Relaxed surfaces of LaKNi4As4 (P4/mmm)

Miller indices refer to the conventional cell with roughly a = 4.1 Å, c = 11.1 Å. A slab's termination, or an adsorbate's site, needn't be the most stable one. Unless it was free, the lattice is the bulk crystal's, which may come from another functional.

A (001) slab (8 As, 2 K, 2 La and 8 Ni atoms), relaxed in r2SCAN:
20
Lattice="5.6782 0 0 0 5.6782 0 0 0 27.3631" pbc="T T F"
K 2.839 0 8.179
As 0 0 9.798
As 2.839 2.839 9.798
Ni 1.419 1.42 10.97
Ni 4.259 1.42 10.97
Ni 1.419 4.258 10.97
Ni 4.259 4.258 10.97
As 2.839 0 12.178
As 0 2.839 12.178
La 0 0 13.682
La 2.839 2.839 13.682
As 2.839 0 15.185
As 0 2.839 15.185
Ni 1.42 1.419 16.393
Ni 4.258 1.419 16.393
Ni 1.42 4.259 16.393
Ni 4.258 4.259 16.393
As 0 0 17.565
As 2.839 2.839 17.565
K 0 2.839 19.185

A (103) slab (16 As, 4 K, 4 La and 16 Ni atoms), relaxed in r2SCAN with the first 20 atoms held:
40
Lattice="4.0151 0 0 0 16.8083 0 0 0 25.7484" pbc="T T F"
Ni 2.008 15.826 10.62
Ni 0 7.72 10.928
As 2.008 13.546 11.156
K 2.008 2.65 11.474
As 0 5.471 11.494
La 0 11.054 11.474
As 0 16.637 11.454
As 2.008 8.561 11.792
Ni 0 14.387 12.021
Ni 2.008 6.282 12.328
Ni 2.008 12.948 13.421
Ni 0 4.843 13.728
As 2.008 10.669 13.957
As 0 2.593 14.295
La 0 8.176 14.274
As 0 13.759 14.254
K 2.008 16.581 14.274
As 2.008 5.684 14.592
Ni 0 11.51 14.821
Ni 2.008 3.405 15.128
As 2.008 16.359 8.347
Ni 2.008 1.821 8.4
As 0 2.737 8.556
K 2.008 5.613 8.678
As 0 8.369 8.714
As 2.008 11.671 8.716
Ni 0 10.658 8.753
La 0 14.04 8.778
Ni 0 0.463 9.178
Ni 2.008 9.287 9.501
Ni 2.008 9.943 16.247
Ni 0 1.959 16.571
La 0 5.19 16.97
As 2.008 7.559 17.032
Ni 0 8.573 16.995
As 0 10.861 17.035
K 2.008 13.617 17.07
As 0 16.493 17.192
Ni 2.008 0.601 17.349
As 2.008 2.871 17.401

A (114) slab (24 As, 6 K, 6 La and 24 Ni atoms), relaxed in r2SCAN:
60
Lattice="5.6782 0 0 0 16.3217 0 0 0 27.9382" pbc="T T F"
As 0 5.692 7.908
As 0 1.86 8.243
Ni 1.199 3.812 8.516
Ni 4.48 3.812 8.516
K 0 14.799 8.756
La 2.839 6.7 8.96
As 0 11.187 9.477
Ni 1.459 1.577 10.002
Ni 4.219 1.577 10.002
As 2.839 3.469 9.994
As 0 7.465 9.968
Ni 1.23 9.393 10.042
Ni 4.448 9.393 10.042
As 2.839 16.025 10.088
K 2.839 12.601 10.844
La 0 4.524 11.086
As 2.839 9.255 11.618
Ni 1.422 7.386 11.804
Ni 4.256 7.386 11.804
As 0 1.471 11.868
Ni 1.416 15.931 11.929
Ni 4.263 15.931 11.929
As 2.839 5.566 12.063
As 0 14.087 12.149
La 2.839 2.524 13.011
K 0 10.678 12.998
As 0 7.26 13.661
As 2.839 15.728 13.779
Ni 1.427 5.459 13.943
Ni 4.252 5.459 13.943
Ni 1.412 13.876 13.995
Ni 4.266 13.876 13.995
As 0 3.607 14.159
As 2.839 12.075 14.278
La 0 0.489 14.927
K 2.839 8.656 14.94
As 2.839 5.248 15.79
As 0 13.769 15.875
Ni 1.423 3.403 16.009
Ni 4.255 3.403 16.009
As 2.839 1.542 16.071
Ni 1.417 11.948 16.134
Ni 4.261 11.948 16.134
As 0 10.08 16.32
La 2.839 14.81 16.852
K 0 6.733 17.094
As 0 3.309 17.85
Ni 1.38 1.436 17.937
Ni 4.298 1.436 17.937
Ni 1.609 9.942 17.896
Ni 4.069 9.942 17.896
As 0 15.865 17.944
As 2.839 11.869 17.97
As 2.839 8.148 18.461
La 0 12.634 18.978
K 2.839 4.535 19.182
Ni 1.64 15.522 19.422
Ni 4.038 15.522 19.422
As 2.839 1.152 19.695
As 2.839 13.642 20.031
